Relaxed crystal structures

AgPtF6 (P-1), relaxed in r2SCAN:
{"group": "P-1", "cell": {"a": 5.01, "b": 5.062, "c": 10.192, "alpha": 77.09, "beta": 77.51, "gamma": 60.75}, "sites": [["Ag", "1a", 0, 0, 0], ["Ag", "1h", 0.5, 0.5, 0.5], ["Pt", "2i", 0.2017, 0.2872, 0.2497], ["F", "2i", 0.0791, 0.6649, 0.8676], ["F", "2i", 0.1353, 0.4329, 0.634], ["F", "2i", 0.1519, 0.9534, 0.3623], ["F", "2i", 0.2661, 0.6234, 0.1366], ["F", "2i", 0.4665, 0.9829, 0.8657], ["F", "2i", 0.4905, 0.228, 0.3666]]}

KPtF6 (R-3), relaxed in r2SCAN:
{"group": "R-3", "cell": {"a": 7.391, "c": 7.286}, "sites": [["Pt", "3a", 0, 0, 0], ["K", "3b", 0, 0, 0.5], ["F", "18f", 0.1703, 0.2302, 0.1545]]}

LiPtF6 (R-3), relaxed in r2SCAN:
{"group": "R-3", "cell": {"a": 4.959, "c": 13.532}, "sites": [["Li", "3a", 0, 0, 0], ["Pt", "3b", 0, 0, 0.5], ["F", "18f", 0.0128, 0.3662, 0.2483]]}

PtSnF6 (R-3), relaxed in r2SCAN:
{"group": "R-3", "cell": {"a": 5.187, "c": 14.777}, "sites": [["Sn", "3a", 0, 0, 0], ["Pt", "3b", 0, 0, 0.5], ["F", "18f", 0.3104, 0.3114, 0.0777]]}

PtTcF8 (C2), relaxed in r2SCAN:
{"group": "C2", "cell": {"a": 9.703, "b": 5.73, "c": 6.828, "beta": 136.63}, "sites": [["Pt", "2a", 0, 0, 0], ["Tc", "2b", 0, 0.7678, 0.5], ["F", "4c", 0.2933, -0.0005, 0.2705], ["F", "4c", 0.9736, 0.2238, 0.7728], ["F", "4c", 0.4744, 0.2509, 0.7628], ["F", "4c", 0.2954, 0.4802, 0.268]]}

PtRuF8 (P-1), relaxed in r2SCAN:
{"group": "P-1", "cell": {"a": 5.436, "b": 4.931, "c": 5.33, "alpha": 90.08, "beta": 62.19, "gamma": 89.38}, "sites": [["Ru", "1a", 0, 0, 0], ["Pt", "1g", 0, 0.5, 0.5], ["F", "2i", 0.124, 0.3309, 0.1238], ["F", "2i", 0.13, 0.1742, 0.6199], ["F", "2i", 0.3427, 0.849, 0.8915], ["F", "2i", 0.35, 0.6736, 0.386]]}

PtRhF8 (C2), relaxed in r2SCAN:
{"group": "C2", "cell": {"a": 9.539, "b": 5.79, "c": 6.681, "beta": 136.6}, "sites": [["Pt", "2a", 0, 0, 0], ["Rh", "2b", 0, 0.7597, 0.5], ["F", "4c", 0.2958, -0.0031, 0.2624], ["F", "4c", 0.9696, 0.2227, 0.7656], ["F", "4c", 0.4686, 0.2474, 0.762], ["F", "4c", 0.2945, 0.4691, 0.262]]}

AgPtF6 (Cmcm), relaxed in r2SCAN:
{"group": "Cmcm", "cell": {"a": 5.724, "b": 8.64, "c": 9.181}, "sites": [["Ag", "4a", 0, 0, 0], ["Pt", "4c", 0, 0.634, 0.25], ["F", "16h", 0.2619, 0.1429, 0.1012], ["F", "4c", 0, 0.8608, 0.25], ["F", "4c", 0, 0.415, 0.25]]}

PtAuF6 (Cmcm), relaxed in r2SCAN:
{"group": "Cmcm", "cell": {"a": 5.535, "b": 10.837, "c": 7.78}, "sites": [["Au", "4a", 0, 0, 0], ["Pt", "4c", 0, 0.6376, 0.25], ["F", "16h", 0.2491, 0.1396, 0.0744], ["F", "4c", 0, 0.8176, 0.25], ["F", "4c", 0, 0.461, 0.25]]}

PtAuF6 (C2/c), relaxed in r2SCAN:
{"group": "C2/c", "cell": {"a": 5.389, "b": 8.411, "c": 10.108, "beta": 98.78}, "sites": [["Au", "4a", 0, 0, 0], ["Pt", "4e", 0, 0.3152, 0.25], ["F", "8f", 0.1591, 0.4843, 0.3656], ["F", "8f", 0.1753, 0.1535, 0.3667], ["F", "8f", 0.7391, 0.3124, 0.3618]]}

AgPtF6 (C2/c), relaxed in r2SCAN:
{"group": "C2/c", "cell": {"a": 5.014, "b": 8.833, "c": 9.966, "beta": 91.76}, "sites": [["Ag", "4a", 0, 0, 0], ["Pt", "4e", 0, 0.3548, 0.25], ["F", "8f", 0.1547, 0.5117, 0.3665], ["F", "8f", 0.1613, 0.2051, 0.3652], ["F", "8f", 0.6899, 0.3478, 0.3613]]}
